Relaxed structures: I41/amd YVO4(100) on R-3m KYS2(0001)

2 cells of YVO4(100) on 6 of KYS2(0001), with [010] along [1-100]; the film is strained by −1.8% and −3.9% in the plane and +1.9% along its normal. The learned potential PET-MAD placed the film on the substrate, for up to three pairs of terminations. DFT then relaxed up to 6 Å on each side of the interface, with the rest of the substrate held and the rest of the film rigid, and the same atoms of each slab alone.

The interface (18 K, 96 O, 36 S, 24 V and 42 Y atoms), relaxed in r2SCAN+rVV10:
216
Lattice="-6.0398 -3.4871 0 6.0398 -10.4613 0 0 0 57.6" pbc="T T F"
K 1.987 -10.478 6.791
K -0.027 -6.991 6.791
K -2.04 -3.504 6.791
S 2.004 -8.141 8.629
S -0.009 -4.654 8.629
S -2.022 -1.166 8.629
S 0.005 -11.619 8.666
S -2.008 -8.132 8.666
S -4.022 -4.645 8.666
Y 4.042 -9.292 10.106
Y 2.029 -5.805 10.106
Y 0.015 -2.318 10.106
Y -0.021 -9.311 10.154
Y -2.035 -5.824 10.154
Y -4.048 -2.337 10.154
S 2.028 -10.451 11.62
S 6.023 -10.469 11.621
S 0.015 -6.964 11.62
S 4.01 -6.982 11.621
S -1.998 -3.477 11.62
S 1.997 -3.495 11.621
K 0 -11.624 13.751
K -2.013 -8.136 13.751
K 2.013 -8.136 13.751
K -4.026 -4.649 13.751
K 0 -4.649 13.751
K -2.013 -1.162 13.751
S 0 -9.299 15.902
S 4.026 -9.299 15.902
S -2.013 -5.812 15.902
S 2.013 -5.812 15.902
S -4.027 -2.325 15.902
S 0 -2.325 15.902
Y 2.013 -10.461 17.387
Y 0 -6.974 17.387
Y 4.027 -6.974 17.387
Y -2.013 -3.487 17.387
Y 2.013 -3.487 17.387
Y 0 0 17.387
S 0 -11.624 18.873
S -2.013 -8.136 18.873
S 2.013 -8.136 18.873
S -4.026 -4.649 18.873
S 0 -4.649 18.873
S -2.013 -1.162 18.873
K 0 -9.299 21.023
K 4.026 -9.299 21.023
K -2.013 -5.812 21.023
K 2.013 -5.812 21.023
K -4.027 -2.325 21.023
K 0 -2.325 21.023
S -4.022 -6.974 23.148
S -2.035 -3.489 23.145
S -0.002 -13.934 23.17
S -2.006 -10.468 23.178
S 1.983 -10.475 23.178
S -0.015 -6.996 23.153
Y 0.008 -4.646 24.618
Y -0.026 -11.638 24.719
Y -2.042 -8.159 24.679
Y 2.014 -8.134 24.668
Y -4.057 -4.659 24.667
Y -2.01 -1.16 24.656
S 4.004 -9.316 26.115
S -2.021 -5.809 26.078
S 1.983 -5.814 26.124
S -0.012 -2.341 26.109
S -0.015 -9.274 26.172
S -4.006 -2.351 26.158
K 1.985 -10.492 28.093
K -0.099 -6.85 28.078
K -1.927 -3.606 28.06
O 0.64 -11.848 30.131
O 3.314 -9.276 30.143
O -2.305 -6.596 30.088
O 0.213 -4.087 30.087
O 3.294 -11.926 31.149
O 0.659 -9.206 31.157
O 0.265 -6.707 31.166
O -2.357 -3.965 31.16
V 0.114 -10.83 31.338
V 3.834 -10.302 31.346
V -2.894 -5.6 31.286
O 2.49 -5.386 31.293
O -4.585 -5.286 31.279
V 0.8 -5.073 31.294
O 5.52 -10.62 31.419
O -1.572 -10.511 31.412
Y -1.428 -8.187 31.534
Y 2.345 -7.723 31.53
Y -4.436 -2.948 31.518
Y -0.664 -2.486 31.539
O 0.682 -11.615 32.742
O -2.387 -6.395 32.712
O 0.288 -4.275 32.716
O 3.262 -9.523 32.751
O -1.188 -8.502 33.711
O 2.101 -7.39 33.707
O -4.209 -3.288 33.702
O -0.923 -2.175 33.711
Y 0.817 -12.063 35.04
O -1.287 -11.037 35
O 5.216 -10.102 35.005
V -0.693 -9.451 35.044
Y 3.112 -9.076 35.044
Y -2.204 -6.829 35.036
V 1.602 -6.455 35.045
O -4.308 -5.808 35.005
O 2.197 -4.869 35.009
V -3.713 -4.222 35.042
Y 0.093 -3.848 35.038
V -1.419 -1.226 35.046
O 2.955 -11.407 35.078
O 0.974 -9.732 35.075
O -0.065 -6.173 35.066
O -2.046 -4.505 35.066
O -1.229 -8.568 36.373
O 2.138 -7.342 36.374
O -4.249 -3.337 36.373
O -0.881 -2.111 36.374
O 0.622 -11.706 37.31
O 3.306 -9.437 37.309
O -2.398 -6.475 37.31
O 0.286 -4.206 37.309
O 3.264 -11.907 38.647
O 0.664 -9.236 38.648
O 0.244 -6.676 38.647
O -2.356 -4.005 38.648
V 0.085 -10.819 38.651
O 5.511 -10.624 38.655
O -1.583 -10.517 38.653
V 3.842 -10.323 38.651
Y -1.421 -8.188 38.65
Y 2.329 -7.723 38.651
V -2.935 -5.588 38.651
O 2.491 -5.394 38.655
O -4.603 -5.286 38.653
V 0.823 -5.093 38.651
Y -4.441 -2.958 38.65
Y -0.691 -2.492 38.651
O 0.628 -11.701 39.992
O 3.301 -9.439 39.992
O -2.392 -6.47 39.992
O 0.281 -4.209 39.992
O -1.224 -8.565 40.928
O 2.132 -7.347 40.929
O -4.243 -3.334 40.928
O -0.888 -2.116 40.929
Y 0.819 -12.081 42.27
O 2.947 -11.389 42.272
O -1.266 -11.035 42.265
O 5.194 -10.108 42.266
O 0.981 -9.753 42.274
V -0.687 -9.451 42.269
Y 3.109 -9.06 42.269
Y -2.201 -6.851 42.27
V 1.595 -6.46 42.269
O -0.073 -6.158 42.272
O -4.286 -5.804 42.265
O 2.174 -4.877 42.266
O -2.039 -4.522 42.274
V -3.707 -4.221 42.269
Y 0.089 -3.829 42.269
V -1.425 -1.229 42.269
O -1.229 -8.568 43.61
O 2.138 -7.342 43.611
O -4.249 -3.337 43.61
O -0.881 -2.111 43.611
O 0.622 -11.706 44.547
O 3.306 -9.437 44.547
O -2.398 -6.475 44.547
O 0.286 -4.206 44.547
O 3.249 -11.915 45.872
V 0.093 -10.812 45.872
O 5.504 -10.607 45.865
O -1.573 -10.537 45.865
V 3.836 -10.33 45.871
O 0.68 -9.229 45.873
Y -1.418 -8.202 45.903
Y 2.327 -7.71 45.903
O 0.229 -6.684 45.872
V -2.927 -5.582 45.872
O 2.484 -5.376 45.865
O -4.593 -5.306 45.865
V 0.816 -5.1 45.871
O -2.34 -3.998 45.873
Y -4.438 -2.971 45.903
Y -0.693 -2.479 45.903
O 0.616 -11.721 47.207
O 3.314 -9.421 47.205
O -2.404 -6.49 47.207
O 0.294 -4.191 47.205
O -1.199 -8.592 48.173
O 2.105 -7.327 48.175
O -4.219 -3.361 48.173
O -0.915 -2.096 48.175
Y 0.824 -12.095 49.414
Y 3.098 -9.059 49.413
Y -2.196 -6.865 49.414
Y 0.078 -3.828 49.413
O 2.949 -11.382 49.637
O -1.26 -11.063 49.636
O 5.183 -10.089 49.645
O 0.976 -9.773 49.639
V -0.707 -9.439 49.585
V 1.612 -6.483 49.589
O -0.071 -6.152 49.637
O -4.28 -5.832 49.636
O 2.163 -4.859 49.645
O -2.044 -4.542 49.639
V -3.727 -4.209 49.585
V -1.408 -1.252 49.589
O -1.278 -8.453 50.784
O 2.183 -7.472 50.786
O -4.298 -3.222 50.784
O -0.837 -2.241 50.786

The strained slab of I41/amd YVO4(100) alone (96 O, 24 V and 24 Y atoms), relaxed in r2SCAN+rVV10:
144
Lattice="-6.0398 -3.4871 0 6.0398 -10.4613 0 0 0 34.56" pbc="T T F"
O 0.663 -11.828 6.951
O 3.254 -9.321 6.952
O -2.357 -6.597 6.951
O 0.234 -4.09 6.952
O 3.261 -11.931 8.105
O 5.502 -10.636 8.119
O -1.586 -10.512 8.118
O 0.656 -9.216 8.102
O 0.241 -6.7 8.105
O 2.482 -5.405 8.119
O -4.606 -5.281 8.118
O -2.364 -3.986 8.102
V 0.1 -10.842 8.154
V 3.816 -10.306 8.155
V -2.919 -5.611 8.154
V 0.796 -5.075 8.155
Y -1.432 -8.188 8.32
Y 2.328 -7.729 8.321
Y -4.452 -2.957 8.32
Y -0.692 -2.499 8.321
O 0.594 -11.679 9.568
O 3.323 -9.467 9.569
O -2.426 -6.448 9.568
O 0.303 -4.236 9.569
O -1.216 -8.545 10.531
O 2.115 -7.367 10.531
O -4.236 -3.315 10.531
O -0.905 -2.137 10.531
Y 0.811 -12.067 11.835
Y 3.108 -9.075 11.835
Y -2.208 -6.837 11.835
Y 0.088 -3.845 11.835
O 2.95 -11.412 11.88
O -1.29 -11.041 11.859
O 5.209 -10.101 11.858
O 0.969 -9.731 11.88
V -0.7 -9.457 11.866
V 1.599 -6.454 11.866
O -0.069 -6.181 11.88
O -4.31 -5.811 11.859
O 2.189 -4.871 11.858
O -2.051 -4.5 11.88
V -3.72 -4.227 11.866
V -1.421 -1.224 11.866
O -1.234 -8.568 13.193
O 2.133 -7.343 13.193
O -4.254 -3.337 13.193
O -0.887 -2.112 13.193
O 0.617 -11.706 14.13
O 3.301 -9.437 14.129
O -2.403 -6.476 14.13
O 0.281 -4.207 14.129
O 3.259 -11.907 15.466
V 0.08 -10.819 15.47
O 5.506 -10.625 15.475
O -1.588 -10.517 15.473
V 3.837 -10.324 15.47
O 0.659 -9.237 15.467
Y -1.426 -8.189 15.47
Y 2.324 -7.723 15.471
O 0.239 -6.677 15.466
V -2.94 -5.589 15.47
O 2.486 -5.394 15.475
O -4.608 -5.287 15.473
V 0.817 -5.093 15.47
O -2.361 -4.006 15.467
Y -4.446 -2.958 15.47
Y -0.696 -2.493 15.471
O 0.623 -11.701 16.812
O 3.296 -9.44 16.811
O -2.397 -6.471 16.812
O 0.276 -4.209 16.811
O -1.229 -8.565 17.748
O 2.127 -7.347 17.748
O -4.249 -3.335 17.748
O -0.893 -2.117 17.748
Y 0.814 -12.082 19.09
O 2.942 -11.389 19.091
O -1.271 -11.035 19.085
O 5.188 -10.108 19.086
O 0.976 -9.753 19.093
V -0.693 -9.452 19.089
Y 3.103 -9.06 19.089
Y -2.206 -6.851 19.09
V 1.59 -6.46 19.089
O -0.078 -6.159 19.091
O -4.291 -5.805 19.085
O 2.168 -4.878 19.086
O -2.044 -4.522 19.093
V -3.712 -4.221 19.089
Y 0.084 -3.83 19.089
V -1.43 -1.23 19.089
O -1.234 -8.568 20.43
O 2.133 -7.343 20.431
O -4.254 -3.337 20.43
O -0.887 -2.112 20.431
O 0.617 -11.706 21.367
O 3.301 -9.437 21.366
O -2.403 -6.476 21.367
O 0.281 -4.207 21.366
O 3.244 -11.915 22.691
V 0.088 -10.813 22.692
O 5.499 -10.607 22.685
O -1.579 -10.537 22.685
V 3.831 -10.331 22.691
O 0.675 -9.229 22.692
Y -1.423 -8.202 22.723
Y 2.322 -7.711 22.723
O 0.224 -6.684 22.691
V -2.932 -5.582 22.692
O 2.479 -5.377 22.685
O -4.599 -5.306 22.685
V 0.811 -5.1 22.691
O -2.345 -3.998 22.692
Y -4.443 -2.971 22.723
Y -0.698 -2.48 22.723
O 0.611 -11.722 24.026
O 3.309 -9.422 24.025
O -2.409 -6.491 24.026
O 0.289 -4.191 24.025
O -1.204 -8.592 24.993
O 2.099 -7.327 24.995
O -4.224 -3.361 24.993
O -0.92 -2.096 24.995
Y 0.819 -12.096 26.233
Y 3.093 -9.059 26.233
Y -2.201 -6.865 26.233
Y 0.073 -3.828 26.233
V -0.712 -9.44 26.405
V 1.607 -6.483 26.409
V -3.732 -4.209 26.405
V -1.413 -1.253 26.409
O 2.944 -11.383 26.457
O -1.265 -11.063 26.456
O 5.178 -10.09 26.465
O 0.971 -9.773 26.458
O -0.076 -6.152 26.457
O -4.285 -5.833 26.456
O 2.158 -4.859 26.465
O -2.049 -4.543 26.458
O -1.283 -8.453 27.604
O 2.177 -7.472 27.606
O -4.303 -3.223 27.604
O -0.843 -2.242 27.606
